Relaxed point defects in BiY3O6 (Ia-3)

Each is one defect in a periodic cell, named by the atoms that it adds and removes. Nearby atoms may have rearranged, and its site needn't be the most stable one. Unless it was free, the lattice is the bulk crystal's, which may come from another functional.

One O vacancy (Bi8O47Y24, charge +2), loosely relaxed in r2SCAN:
79
Lattice="0 0 -10.7348 0 10.7348 0 10.7348 0 0" pbc="T T T"
Y 5.37 2.68 -10.398
Y 10.718 8.04 -10.405
O 6.931 4.099 -9.598
O 1.605 6.608 -9.564
O 9.131 9.451 -9.594
O 3.759 1.27 -9.485
O 9.579 1.594 -9.461
O 6.522 6.983 -9.463
O 4.228 9.094 -9.528
O 1.301 3.604 -9.335
O 6.625 1.113 -9.18
O 4.091 4.248 -9.153
O 9.501 6.453 -9.178
O 1.25 9.597 -9.169
Y 5.094 10.554 -8.229
Y 10.405 0.011 -8.063
Bi 8.045 2.668 -8.06
Y 5.693 5.398 -8.054
Bi 2.616 8.043 -8.058
Bi 2.744 2.772 -7.975
Y 0.334 5.359 -8.029
Bi 8.104 8.013 -8.031
O 1.318 1.191 -6.989
O 9.438 4.238 -6.957
O 4.076 6.555 -6.964
O 6.678 9.572 -7.006
O 6.368 3.709 -6.651
O 1.107 6.945 -6.647
O 9.649 9.177 -6.625
O 3.858 9.693 -6.56
O 9.173 1.275 -6.512
O 1.572 4.118 -6.5
O 6.911 6.609 -6.472
Y 10.715 2.696 -5.696
Y 5.368 8.088 -5.717
Y 8.057 5.043 -5.363
Y 2.689 5.725 -5.358
Y 8.072 10.405 -5.379
Y 2.533 0.254 -5.319
Y 10.705 8.024 -5.022
Y 5.465 2.799 -4.895
O 6.996 1.299 -4.225
O 3.781 4.126 -4.22
O 9.151 6.608 -4.246
O 1.553 9.436 -4.225
O 4.12 1.137 -4.062
O 1.085 1.561 -4.084
O 9.6 3.784 -4.088
O 4.228 6.99 -4.105
O 6.503 9.177 -4.137
O 6.635 4.255 -3.77
O 1.269 6.476 -3.783
O 9.456 9.59 -3.776
Y 5.693 0.003 -2.737
Bi 2.67 2.69 -2.678
Y 5.02 5.401 -2.676
Y 10.406 5.358 -2.674
Bi 2.675 8.038 -2.66
Bi 8.045 8.041 -2.702
Y 0.3 10.716 -2.656
Bi 8.088 2.685 -2.63
O 9.477 1.151 -1.559
O 1.296 4.194 -1.559
O 6.63 6.483 -1.58
O 4.08 9.643 -1.618
O 6.473 1.576 -1.283
O 4.23 3.776 -1.276
O 9.598 6.952 -1.284
O 1.124 9.158 -1.251
O 6.942 9.477 -1.174
O 1.594 1.268 -1.13
O 9.202 4.087 -1.085
O 3.785 6.628 -1.135
Y 5.397 8.037 -0.381
Y 0.019 2.648 -0.302
Y 8.043 0.317 -0.016
Y 2.726 5.031 -0.009
Y 8.053 5.692 0
Y 2.658 10.403 -0.008

One O vacancy (Bi8O47Y24, charge +1, atomic moments summing to 0.6 μB), loosely relaxed in r2SCAN:
79
Lattice="0 0 -10.7348 0 10.7348 0 10.7348 0 0" pbc="T T T"
Y 2.699 5.025 -10.722
Y 5.368 2.676 -10.393
Y 10.724 8.045 -10.404
O 3.805 1.232 -9.555
O 6.939 4.099 -9.599
O 1.62 6.656 -9.569
O 9.138 9.453 -9.602
O 9.594 1.588 -9.465
O 6.51 6.966 -9.464
O 4.239 9.113 -9.502
O 1.177 3.776 -9.44
O 6.643 1.112 -9.172
O 9.494 6.469 -9.175
O 1.255 9.602 -9.166
O 4.091 4.229 -9.146
Y 5.078 10.615 -8.178
Y 10.402 0.004 -8.058
Bi 8.056 2.677 -8.056
Y 5.689 5.38 -8.051
Bi 2.743 2.678 -7.978
Y 0.339 5.351 -8.047
Bi 8.085 8.021 -8.04
Bi 2.631 8.052 -8.044
O 9.453 4.235 -6.954
O 4.082 6.538 -6.962
O 6.671 9.583 -6.994
O 1.288 1.116 -6.932
O 6.452 3.762 -6.634
O 1.121 6.949 -6.638
O 9.632 9.165 -6.627
O 9.163 1.271 -6.508
O 1.579 4.098 -6.499
O 6.923 6.625 -6.481
O 3.855 9.635 -6.525
Y 10.729 2.684 -5.697
Y 5.365 8.078 -5.712
Y 8.051 5.035 -5.373
Y 2.686 5.707 -5.37
Y 8.064 10.404 -5.377
Y 2.578 0.276 -5.314
Y 5.416 2.769 -4.963
Y 10.718 8.033 -5.024
O 6.971 1.296 -4.242
O 3.781 4.118 -4.213
O 9.154 6.617 -4.25
O 1.561 9.449 -4.224
O 1.098 1.572 -4.071
O 9.598 3.782 -4.099
O 4.231 6.975 -4.104
O 6.502 9.173 -4.128
O 4.13 1.131 -3.973
O 6.616 4.239 -3.79
O 1.27 6.478 -3.792
O 9.456 9.597 -3.777
Y 5.695 0.004 -2.723
Bi 2.679 2.686 -2.666
Bi 8.072 2.683 -2.656
Y 5.019 5.386 -2.675
Y 10.403 5.359 -2.687
Bi 2.676 8.032 -2.666
Bi 8.049 8.041 -2.696
Y 0.306 10.725 -2.656
O 9.465 1.147 -1.574
O 1.298 4.207 -1.6
O 6.632 6.481 -1.579
O 4.086 9.624 -1.611
O 6.481 1.577 -1.281
O 4.233 3.782 -1.262
O 9.603 6.953 -1.284
O 1.124 9.155 -1.258
O 6.947 9.47 -1.159
O 1.583 1.269 -1.117
O 9.181 4.097 -1.114
O 3.783 6.631 -1.133
Y 5.386 8.038 -0.366
Y 0.015 2.684 -0.307
Y 8.05 0.322 -0.013
Y 8.057 5.695 0.001
Y 2.668 10.399 -0.006

One Y vacancy (Bi8O48Y23, charge -3), loosely relaxed in r2SCAN:
79
Lattice="0 0 -10.7348 0 10.7348 0 10.7348 0 0" pbc="T T T"
Y 8.085 0.361 -10.708
Y 2.703 5.018 -10.72
Y 8.055 5.7 -10.705
Y 2.675 10.408 -10.716
Y 5.391 2.697 -10.374
Y 10.731 8.107 -10.372
O 9.012 9.333 -9.859
O 3.77 1.287 -9.597
O 9.381 1.851 -9.618
O 6.982 4.08 -9.589
O 1.575 6.58 -9.609
O 1.148 3.764 -9.453
O 6.457 6.897 -9.529
O 4.298 9.169 -9.497
O 6.6 1.082 -9.169
O 4.153 4.293 -9.206
O 1.403 9.46 -9.243
O 9.465 6.512 -9.123
Y 5.017 0.001 -8.055
Y 0.333 5.365 -8.055
Y 5.74 5.368 -8.052
Bi 2.666 8.059 -8.13
Bi 8.097 8.183 -8.095
Bi 8.1 2.551 -8.009
Bi 2.67 2.676 -7.979
O 9.465 4.223 -6.98
O 1.405 1.277 -6.862
O 4.152 6.446 -6.903
O 6.599 9.655 -6.938
O 1.146 6.97 -6.657
O 4.299 1.566 -6.612
O 6.459 3.838 -6.578
O 1.574 4.156 -6.496
O 6.981 6.655 -6.512
O 9.384 8.888 -6.49
O 3.77 9.45 -6.516
O 9.014 1.4 -6.247
Y 10.732 2.629 -5.735
Y 5.389 8.039 -5.734
Y 2.677 0.328 -5.39
Y 8.055 5.033 -5.4
Y 2.703 5.718 -5.39
Y 8.085 10.374 -5.398
Y 5.389 2.686 -5.023
Y 10.719 8.039 -5.048
O 6.902 1.243 -4.19
O 3.792 4.106 -4.242
O 9.153 6.615 -4.209
O 1.587 9.46 -4.245
O 1.119 1.582 -4.069
O 9.627 3.797 -4.105
O 4.256 6.962 -4.091
O 6.493 9.133 -4.098
O 4.067 1.133 -3.77
O 6.651 4.245 -3.772
O 1.274 6.479 -3.8
O 9.485 9.605 -3.756
Bi 2.672 2.68 -2.688
Bi 8.069 2.667 -2.705
Y 5.04 5.368 -2.688
Y 10.396 5.369 -2.686
Bi 2.67 8.055 -2.686
Bi 8.069 8.068 -2.667
Y 0.341 10.734 -2.686
Y 5.699 10.733 -2.686
O 9.485 1.13 -1.617
O 1.274 4.254 -1.576
O 6.651 6.487 -1.602
O 4.066 9.602 -1.6
O 6.493 1.599 -1.274
O 4.26 3.776 -1.284
O 9.627 6.938 -1.265
O 1.12 9.153 -1.301
O 9.151 4.119 -1.167
O 6.903 9.492 -1.181
O 1.586 1.275 -1.13
O 3.792 6.629 -1.134
Y 5.389 8.048 -0.351
Y 10.718 2.695 -0.324

One Y vacancy (Bi8O48Y23, charge -2, atomic moments summing to 0.9 μB), loosely relaxed in r2SCAN:
79
Lattice="0 0 -10.7348 0 10.7348 0 10.7348 0 0" pbc="T T T"
Y 8.06 0.366 -10.698
Y 2.687 5.022 -10.726
Y 8.075 5.7 -10.723
Y 2.671 10.414 -10.719
Y 5.378 2.71 -10.385
Y 10.731 8.125 -10.346
O 8.928 9.299 -9.741
O 3.765 1.293 -9.596
O 9.37 1.847 -9.616
O 6.965 4.116 -9.607
O 1.53 6.586 -9.622
O 6.536 6.988 -9.464
O 4.297 9.178 -9.509
O 1.145 3.758 -9.443
O 6.589 1.1 -9.173
O 4.152 4.318 -9.221
O 1.403 9.463 -9.223
O 9.433 6.549 -9.066
Y 5.014 0.007 -8.076
Y 5.739 5.352 -8.059
Bi 2.673 8.053 -8.139
Bi 8.072 8.115 -8.079
Bi 8.096 2.56 -8.011
Bi 2.674 2.681 -7.973
Y 0.34 5.356 -8.039
O 9.467 4.221 -6.98
O 6.635 9.574 -7.027
O 1.42 1.275 -6.873
O 4.178 6.44 -6.886
O 1.162 6.978 -6.665
O 4.318 1.553 -6.608
O 6.452 3.873 -6.569
O 7.033 6.681 -6.571
O 1.569 4.16 -6.488
O 9.346 8.818 -6.519
O 3.792 9.439 -6.526
O 9.008 1.389 -6.275
Y 0.001 2.617 -5.745
Y 5.372 8.028 -5.732
Y 2.685 0.325 -5.391
Y 8.075 5.02 -5.391
Y 2.709 5.713 -5.382
Y 8.075 10.377 -5.41
Y 5.386 2.694 -5.021
Y 0.002 8.021 -5.049
O 6.903 1.237 -4.205
O 3.807 4.121 -4.24
O 9.147 6.618 -4.207
O 1.603 9.442 -4.238
O 1.113 1.565 -4.085
O 9.631 3.798 -4.114
O 4.253 6.976 -4.073
O 6.502 9.137 -4.125
O 4.067 1.142 -3.767
O 6.666 4.246 -3.755
O 1.265 6.478 -3.807
O 9.488 9.605 -3.809
Y 5.7 0.005 -2.695
Bi 2.662 2.686 -2.697
Bi 8.075 2.659 -2.708
Y 5.042 5.367 -2.675
Y 10.394 5.366 -2.683
Bi 2.662 8.048 -2.669
Bi 8.071 8.069 -2.678
Y 0.339 10.732 -2.696
O 9.483 1.098 -1.598
O 1.262 4.254 -1.572
O 6.659 6.5 -1.571
O 4.068 9.595 -1.605
O 6.5 1.602 -1.275
O 4.241 3.772 -1.292
O 1.096 9.165 -1.282
O 9.15 4.114 -1.166
O 9.627 6.947 -1.243
O 6.912 9.499 -1.189
O 1.594 1.278 -1.148
O 3.81 6.63 -1.107
Y 5.389 8.075 -0.356
Y 10.721 2.684 -0.323

One interstitial O atom (Bi8O49Y24, charge -2), relaxed in r2SCAN:
81
Lattice="0 0 -10.7348 0 10.7348 0 10.7348 0 0" pbc="T T T"
Y 2.687 5.029 -10.731
Y 8.044 5.687 -10.725
Y 2.545 10.511 -10.614
Y 5.38 2.712 -10.418
Y 10.728 8.032 -10.373
O 9.206 9.538 -9.652
O 3.917 1.285 -9.63
O 6.982 4.081 -9.565
O 1.57 6.613 -9.635
O 1.212 1.207 -9.528
O 9.361 1.731 -9.467
O 6.453 6.932 -9.493
O 4.213 9.201 -9.5
O 1.114 3.912 -9.449
O 6.619 1.098 -9.169
O 4.124 4.263 -9.215
O 9.435 6.515 -9.128
O 1.271 9.355 -9.004
Y 10.516 0.12 -8.194
Bi 2.516 2.509 -8.225
Y 5.034 0.003 -8.053
Y 5.689 5.361 -8.051
Bi 2.729 7.97 -8.104
Bi 8.059 8.116 -8.057
Bi 7.976 2.629 -8.008
Y 0.318 5.374 -8.024
O 9.423 4.228 -6.962
O 6.628 9.626 -6.927
O 1.291 1.106 -6.822
O 4.177 6.434 -6.847
O 1.17 6.974 -6.653
O 9.591 9.099 -6.66
O 4.265 1.517 -6.616
O 6.438 3.886 -6.561
O 9.208 1.233 -6.526
O 1.52 4.12 -6.472
O 7.02 6.695 -6.509
O 3.776 9.419 -6.509
Y 0.008 2.68 -5.705
Y 5.372 8.045 -5.689
Y 2.716 0.314 -5.359
Y 8.049 5.044 -5.367
Y 2.686 5.682 -5.374
Y 8.086 10.396 -5.394
Y 5.363 2.68 -5.052
Y 0.015 8.04 -5.046
O 6.933 1.239 -4.288
O 3.891 4.173 -4.303
O 9.141 6.65 -4.22
O 1.613 9.43 -4.219
O 1.104 1.564 -4.12
O 9.631 3.807 -4.111
O 6.521 9.137 -4.084
O 4.227 7.016 -4.039
O 4.085 1.165 -3.759
O 1.246 6.444 -3.804
O 9.491 9.605 -3.813
O 6.698 4.22 -3.722
Bi 2.637 2.727 -2.764
Y 5.69 0.01 -2.694
Bi 8.118 2.675 -2.683
Y 10.4 5.342 -2.654
Y 5.049 5.366 -2.692
Bi 8.069 8.064 -2.671
Y 0.367 10.721 -2.701
Bi 2.681 8.052 -2.619
O 6.654 6.516 -1.598
O 4.078 9.582 -1.637
O 9.545 1.084 -1.532
O 1.239 4.209 -1.534
O 1.734 1.268 -1.378
O 6.517 1.606 -1.303
O 4.234 3.772 -1.315
O 9.099 4.073 -1.153
O 9.608 6.921 -1.247
O 1.091 9.203 -1.194
O 3.815 6.622 -1.108
O 6.924 9.488 -1.129
Y 5.347 8.08 -0.338
Y 0.124 2.542 -0.223
Y 8.037 0.363 -0.012

One interstitial O atom (Bi8O49Y24, charge -1, atomic moments summing to 0.9 μB), relaxed in r2SCAN:
81
Lattice="0 0 -10.7348 0 10.7348 0 10.7348 0 0" pbc="T T T"
Y 2.699 5.031 -10.731
Y 8.048 5.686 -10.729
Y 2.548 10.502 -10.614
Y 5.387 2.696 -10.414
Y 10.726 8.032 -10.376
O 3.913 1.283 -9.602
O 6.972 4.078 -9.562
O 1.59 6.62 -9.613
O 9.206 9.533 -9.647
O 1.22 1.215 -9.519
O 9.37 1.723 -9.466
O 1.139 3.909 -9.451
O 6.452 6.922 -9.491
O 4.206 9.192 -9.48
O 6.623 1.115 -9.153
O 4.102 4.22 -9.191
O 9.442 6.514 -9.131
O 1.274 9.365 -9.012
Y 10.506 0.12 -8.192
Bi 2.514 2.509 -8.224
Y 5.687 5.361 -8.051
Bi 2.72 7.986 -8.088
Bi 8.063 8.112 -8.056
Y 5.037 0.003 -8.042
Bi 7.989 2.645 -8.016
Y 0.323 5.38 -8.036
O 9.432 4.224 -6.964
O 4.153 6.458 -6.878
O 6.628 9.62 -6.925
O 1.288 1.133 -6.825
O 1.179 6.968 -6.657
O 9.594 9.108 -6.665
O 4.225 1.542 -6.636
O 6.457 3.861 -6.582
O 9.201 1.251 -6.53
O 1.546 4.099 -6.513
O 6.999 6.681 -6.514
O 3.771 9.427 -6.515
Y 0.006 2.693 -5.703
Y 5.376 8.047 -5.689
Y 2.702 0.319 -5.354
Y 8.049 5.045 -5.363
Y 2.689 5.681 -5.374
Y 8.081 10.399 -5.39
Y 5.365 2.684 -5.053
Y 0.01 8.044 -5.047
O 6.923 1.242 -4.289
O 3.861 4.149 -4.279
O 9.142 6.651 -4.221
O 1.608 9.436 -4.218
O 1.125 1.584 -4.114
O 9.626 3.81 -4.111
O 4.223 6.993 -4.056
O 6.518 9.137 -4.083
O 4.08 1.174 -3.766
O 1.251 6.445 -3.814
O 9.491 9.609 -3.817
O 6.683 4.217 -3.74
Y 5.69 0.005 -2.69
Bi 2.651 2.716 -2.749
Bi 8.115 2.677 -2.678
Y 10.404 5.345 -2.659
Y 5.051 5.371 -2.69
Bi 8.068 8.064 -2.67
Y 0.363 10.721 -2.701
Bi 2.684 8.057 -2.623
O 6.655 6.514 -1.599
O 4.073 9.586 -1.625
O 9.539 1.089 -1.534
O 1.26 4.202 -1.541
O 1.728 1.269 -1.369
O 6.517 1.602 -1.298
O 4.227 3.768 -1.307
O 9.614 6.916 -1.248
O 1.096 9.2 -1.201
O 9.111 4.069 -1.15
O 3.815 6.622 -1.115
O 6.919 9.487 -1.124
Y 5.35 8.075 -0.335
Y 0.123 2.543 -0.232
Y 8.038 0.359 -0.012

One interstitial Bi atom (Bi9O48Y24, charge +5), loosely relaxed in r2SCAN:
81
Lattice="0 0 -10.7348 0 10.7348 0 10.7348 0 0" pbc="T T T"
Y 5.391 2.649 -10.441
Y 10.733 8.108 -10.402
O 3.781 1.21 -9.632
O 6.98 4.088 -9.637
O 1.564 6.662 -9.632
O 9.795 1.562 -9.475
O 1.115 3.778 -9.52
O 6.524 6.94 -9.535
O 4.29 9.098 -9.512
O 9.127 9.464 -9.533
O 6.666 1.1 -9.175
Bi 1.517 1.511 -9.219
O 4.153 4.286 -9.203
O 9.466 6.504 -9.23
O 1.267 9.792 -9.171
Bi 8.026 2.709 -8.055
Y 0.297 5.387 -8.084
Y 5.758 5.404 -8.107
Bi 8.006 8.001 -8.053
Y 5.058 10.684 -8.065
Bi 2.685 8.021 -8.025
Y 10.193 10.582 -7.879
Bi 3.168 3.17 -7.568
O 1.215 1.106 -6.959
O 9.438 4.243 -6.957
O 4.047 6.453 -7.005
O 6.623 9.562 -6.902
O 6.461 3.728 -6.693
O 4.286 1.532 -6.587
O 1.103 6.974 -6.645
O 6.912 6.597 -6.532
O 9.499 9.057 -6.518
O 3.781 9.435 -6.493
O 9.099 1.224 -6.447
O 1.533 4.149 -6.445
Y 10.686 2.67 -5.68
Y 5.351 7.994 -5.714
Y 7.997 5.022 -5.388
Y 2.654 0.293 -5.347
Y 2.633 5.753 -5.329
Y 8.013 10.347 -5.34
Y 5.408 2.627 -4.984
Y 10.732 8.031 -4.999
O 3.735 4.042 -4.282
O 6.943 1.198 -4.213
O 1.51 9.463 -4.229
O 1.106 1.56 -4.074
O 9.565 3.833 -4.115
O 8.957 6.718 -4.121
O 4.209 6.911 -4.137
O 6.62 8.953 -4.015
O 4.093 1.098 -3.758
O 6.603 4.2 -3.825
O 1.204 6.519 -3.794
O 9.384 9.478 -3.587
Bi 2.714 2.681 -2.711
Bi 8.007 2.679 -2.732
Y 5.027 5.346 -2.743
Y 10.352 5.395 -2.725
Bi 2.685 8.001 -2.733
Bi 8.058 8.051 -2.684
Y 5.737 10.725 -2.702
Y 0.338 10.728 -2.626
O 6.724 6.614 -1.782
O 4.22 9.493 -1.678
O 9.472 1.2 -1.61
O 1.229 4.288 -1.636
O 9.481 7.147 -1.354
O 6.51 1.502 -1.27
O 4.249 3.777 -1.3
O 1.204 9.123 -1.267
O 7.154 9.378 -1.258
O 9.061 4.214 -1.24
O 3.839 6.617 -1.175
O 1.568 1.262 -0.95
Y 10.588 2.854 -0.541
Y 5.398 8.008 -0.387
Y 2.86 10.192 -0.156
Y 2.676 5.055 -0.051
Y 8.115 0.329 -0.005
Y 8.035 5.733 -0.009

O in place of one Y atom (Bi8O49Y23, charge +1), loosely relaxed in r2SCAN:
80
Lattice="0 0 -10.7348 0 10.7348 0 10.7348 0 0" pbc="T T T"
Y 8.036 0.382 -10.719
Y 5.394 2.692 -10.43
Y 10.714 8.137 -10.355
O 6.806 4.199 -9.689
O 9.353 1.861 -9.616
O 1.491 6.572 -9.63
O 8.812 9.256 -9.641
O 3.617 1.38 -9.491
O 4.287 9.265 -9.523
O 1.26 3.633 -9.385
O 6.537 7.08 -9.437
O 6.549 1.144 -9.199
O 1.386 9.453 -9.243
O 4.004 4.118 -8.999
O 9.356 6.591 -9.028
Bi 7.948 8.028 -8.189
Y 5.016 0.03 -8.093
Bi 2.662 8.093 -8.144
Bi 8.119 2.611 -8.031
Bi 2.684 2.701 -8.046
Y 5.713 5.337 -8.036
Y 0.365 5.403 -8.042
O 6.723 9.521 -7.187
O 1.473 1.372 -7.03
O 9.534 4.256 -6.985
O 4.206 6.492 -6.903
O 4.202 1.786 -6.751
O 1.783 4.118 -6.66
O 7.079 6.717 -6.686
O 1.195 6.942 -6.666
O 6.474 3.953 -6.559
O 10.068 9.595 -6.577
O 3.86 9.524 -6.534
O 9.153 8.439 -6.449
O 8.998 1.506 -6.327
Y 10.733 2.666 -5.775
Y 5.382 8.062 -5.735
Y 8.173 10.411 -5.454
Y 2.668 0.352 -5.397
Y 8.132 5.049 -5.377
Y 2.783 5.731 -5.374
Y 5.407 2.757 -5.031
Y 0.101 8.018 -5.009
O 6.927 1.248 -4.297
O 1.124 1.569 -4.164
O 3.835 4.148 -4.217
O 9.185 6.626 -4.197
O 6.556 9.175 -4.202
O 1.675 9.463 -4.217
O 9.677 3.823 -4.144
O 4.293 6.996 -4.078
O 4.079 1.173 -3.861
O 1.313 6.469 -3.813
O 9.498 9.589 -3.792
O 6.697 4.252 -3.742
Y 5.723 0.02 -2.77
Bi 8.103 2.655 -2.752
Y 0.349 0.002 -2.713
Bi 2.666 2.701 -2.723
Y 10.418 5.383 -2.676
Bi 2.692 8.063 -2.654
Bi 8.094 8.096 -2.728
Y 5.065 5.386 -2.649
O 9.505 1.087 -1.577
O 4.076 9.639 -1.627
O 1.27 4.252 -1.523
O 6.64 6.531 -1.538
O 6.514 1.623 -1.314
O 1.093 9.176 -1.28
O 1.611 1.289 -1.193
O 4.207 3.793 -1.247
O 9.15 4.1 -1.183
O 9.626 6.951 -1.231
O 6.929 9.539 -1.231
O 3.823 6.643 -1.059
Y 5.384 8.151 -0.398
Y 10.715 2.642 -0.343
Y 8.057 5.688 -0.069
Y 2.683 5.028 -0.02
Y 2.624 10.42 -0.009

O in place of one Y atom (Bi8O49Y23, charge +3), loosely relaxed in r2SCAN:
80
Lattice="0 0 -10.7348 0 10.7348 0 10.7348 0 0" pbc="T T T"
Y 8.056 0.36 -10.667
Y 5.38 2.73 -10.44
Y 10.663 8.127 -10.328
O 3.851 1.318 -9.636
O 9.276 2.017 -9.557
O 1.5 6.683 -9.603
O 8.808 9.249 -9.586
O 1.179 3.796 -9.467
O 7.051 4.08 -9.49
O 4.203 9.185 -9.498
O 6.595 7.042 -9.379
O 4.133 4.265 -9.18
O 6.655 1.282 -8.969
O 9.369 6.587 -8.977
O 1.35 9.852 -8.887
Bi 2.741 2.735 -8.127
Bi 8.033 2.687 -8.061
Y 0.343 5.362 -8.053
Y 5.731 5.357 -8.053
Y 4.987 10.733 -8.053
Bi 2.739 7.991 -8.001
Bi 8.028 8.026 -8.049
O 0.569 10.581 -7.889
O 1.404 0.858 -7.205
O 9.372 4.129 -7.138
O 6.648 9.434 -7.146
O 4.136 6.449 -6.926
O 6.606 3.672 -6.731
O 4.216 1.541 -6.616
O 7.043 6.636 -6.618
O 1.174 6.929 -6.649
O 9.259 8.696 -6.55
O 8.823 1.465 -6.531
O 1.502 4.039 -6.51
O 3.847 9.402 -6.484
Y 10.674 2.591 -5.78
Y 5.373 7.991 -5.672
Y 2.665 5.648 -5.353
Y 8.049 10.363 -5.447
Y 2.728 0.242 -5.312
Y 8.118 5.014 -5.348
Y 5.377 2.628 -5.036
Y 0.003 8.007 -5.045
O 1.093 1.475 -4.259
O 3.875 4.122 -4.287
O 6.925 1.202 -4.225
O 9.671 3.779 -4.212
O 9.13 6.618 -4.18
O 1.636 9.39 -4.166
O 4.193 6.973 -4.053
O 6.552 9.12 -4.143
O 9.501 9.659 -3.891
O 4.082 1.15 -3.757
O 6.698 4.21 -3.822
O 1.249 6.457 -3.817
Bi 8.092 2.616 -2.711
Bi 2.651 2.736 -2.748
Y 5.075 5.362 -2.69
Y 10.392 5.363 -2.689
Bi 8.09 8.108 -2.667
Y 0.35 10.728 -2.686
Y 5.717 10.729 -2.69
Bi 2.648 7.987 -2.63
O 1.25 4.27 -1.56
O 6.695 6.518 -1.555
O 4.078 9.584 -1.612
O 9.502 1.069 -1.49
O 4.2 3.756 -1.319
O 1.642 1.332 -1.208
O 6.556 1.602 -1.235
O 9.131 4.105 -1.195
O 9.665 6.945 -1.166
O 6.923 9.525 -1.154
O 3.874 6.606 -1.091
O 1.092 9.248 -1.102
Y 0.007 2.718 -0.34
Y 5.378 8.096 -0.342
Y 2.723 10.479 -0.062
Y 2.666 5.075 -0.03
Y 8.113 5.708 -0.031

O in place of one Y atom (Bi8O49Y23, charge -1), loosely relaxed in r2SCAN:
80
Lattice="0 0 -10.7348 0 10.7348 0 10.7348 0 0" pbc="T T T"
Y 5.416 2.709 -10.41
Y 0.006 8.104 -10.392
O 9.044 9.332 -9.955
O 3.797 1.256 -9.626
O 9.413 1.872 -9.623
O 6.97 4.145 -9.641
O 1.154 3.857 -9.468
O 1.787 6.675 -9.476
O 6.559 6.983 -9.526
O 4.196 8.993 -9.405
O 6.616 1.105 -9.185
O 4.168 4.287 -9.226
O 9.512 6.564 -9.142
O 1.475 9.409 -9.112
Bi 8.047 8.177 -8.264
Y 5.022 0.041 -8.095
Y 5.76 5.361 -8.12
Bi 2.694 8.079 -8.09
Bi 8.121 2.59 -8.025
Bi 2.669 2.695 -8.004
Y 0.356 5.383 -8.05
O 4.029 6.662 -7.162
O 9.477 4.303 -6.986
O 6.568 9.689 -6.958
O 1.388 1.346 -6.89
O 1.28 7.148 -6.733
O 3.624 9.397 -6.65
O 9.786 9.407 -6.684
O 4.286 1.531 -6.641
O 6.422 3.858 -6.622
O 1.602 4.231 -6.532
O 6.844 6.632 -6.546
O 8.973 1.498 -6.247
O 8.914 8.281 -6.127
Y 5.451 8.099 -5.753
Y 10.719 2.681 -5.746
Y 2.628 0.373 -5.409
Y 8.042 5.084 -5.408
Y 2.739 5.75 -5.389
Y 8.103 10.41 -5.413
Y 5.403 2.678 -5.054
Y 0.036 8.091 -5.008
O 3.807 4.13 -4.286
O 6.909 1.235 -4.209
O 4.268 6.976 -4.169
O 1.644 9.494 -4.2
O 1.123 1.603 -4.091
O 9.632 3.827 -4.132
O 9.141 6.613 -4.132
O 6.512 9.137 -4.095
O 1.294 6.504 -3.884
O 4.067 1.127 -3.8
O 6.659 4.239 -3.803
O 9.531 9.63 -3.761
Bi 8.093 2.678 -2.752
Y 0.365 0.036 -2.677
Y 5.714 0.02 -2.69
Bi 2.692 2.698 -2.712
Y 5.071 5.375 -2.723
Y 10.422 5.367 -2.712
Bi 2.705 8.079 -2.684
Bi 8.119 8.1 -2.68
O 9.516 1.164 -1.627
O 1.316 4.282 -1.589
O 6.671 6.508 -1.606
O 4.068 9.608 -1.559
O 6.522 1.625 -1.301
O 4.277 3.798 -1.308
O 9.7 6.935 -1.259
O 1.163 9.174 -1.258
O 9.178 4.129 -1.199
O 3.823 6.636 -1.168
O 6.875 9.523 -1.155
O 1.618 1.293 -1.127
Y 5.411 8.044 -0.388
Y 0.002 2.723 -0.339
Y 8.106 0.402 -0.011
Y 2.757 5.028 -0.016
Y 8.106 5.7 -0.037
Y 2.671 10.418 -0.001

O in place of one Y atom (Bi8O49Y23, charge -3), loosely relaxed in r2SCAN:
80
Lattice="0 0 -10.7348 0 10.7348 0 10.7348 0 0" pbc="T T T"
Y 8.072 0.378 -10.715
Y 2.698 5.043 -10.718
Y 8.057 5.713 -10.697
Y 5.392 2.721 -10.379
Y 10.713 8.135 -10.334
O 8.936 9.314 -9.92
O 3.793 1.305 -9.634
O 9.372 1.872 -9.614
O 6.976 4.101 -9.573
O 1.601 6.625 -9.586
O 6.451 6.912 -9.522
O 4.285 9.207 -9.526
O 1.137 3.791 -9.449
O 1.277 9.805 -9.36
O 6.596 1.105 -9.167
O 4.144 4.311 -9.205
O 9.462 6.497 -9.115
O 0.608 9.09 -8.247
Y 5.01 0.002 -8.071
Y 5.728 5.382 -8.057
Bi 8.099 8.185 -8.095
Bi 8.09 2.56 -8.005
Bi 2.658 2.672 -7.984
Y 0.335 5.372 -8.042
Bi 2.636 8.024 -8.003
O 9.469 4.235 -6.967
O 1.403 1.286 -6.86
O 4.086 6.507 -6.946
O 6.593 9.666 -6.945
O 4.292 1.573 -6.621
O 6.443 3.864 -6.573
O 1.19 6.919 -6.592
O 1.597 4.138 -6.497
O 6.949 6.657 -6.513
O 3.777 9.455 -6.487
O 9.295 8.809 -6.399
O 9.016 1.398 -6.25
Y 10.729 2.629 -5.733
Y 5.402 8.06 -5.721
Y 2.669 0.34 -5.388
Y 8.054 5.05 -5.395
Y 2.71 5.697 -5.357
Y 8.08 10.377 -5.389
Y 5.39 2.688 -5.032
Y 10.718 8.039 -5.029
O 6.9 1.253 -4.201
O 3.82 4.109 -4.243
O 9.151 6.617 -4.182
O 1.584 9.464 -4.246
O 1.109 1.579 -4.068
O 9.637 3.809 -4.105
O 4.276 6.941 -4.11
O 6.501 9.14 -4.094
O 4.06 1.151 -3.766
O 6.668 4.242 -3.762
O 1.287 6.473 -3.772
O 9.49 9.618 -3.733
Y 5.711 0.022 -2.698
Bi 2.664 2.699 -2.697
Bi 8.086 2.675 -2.714
Y 5.057 5.375 -2.684
Y 10.391 5.377 -2.667
Bi 2.677 8.061 -2.694
Y 0.35 10.733 -2.676
Bi 8.077 8.081 -2.643
O 9.505 1.132 -1.598
O 1.268 4.267 -1.56
O 6.658 6.499 -1.596
O 4.083 9.624 -1.633
O 6.498 1.627 -1.282
O 4.249 3.79 -1.286
O 1.166 9.141 -1.3
O 1.616 1.296 -1.155
O 9.142 4.118 -1.163
O 9.635 6.946 -1.236
O 6.888 9.514 -1.196
O 3.796 6.644 -1.142
Y 10.725 2.699 -0.321
Y 5.388 8.067 -0.346
Y 2.749 10.444 -0.053
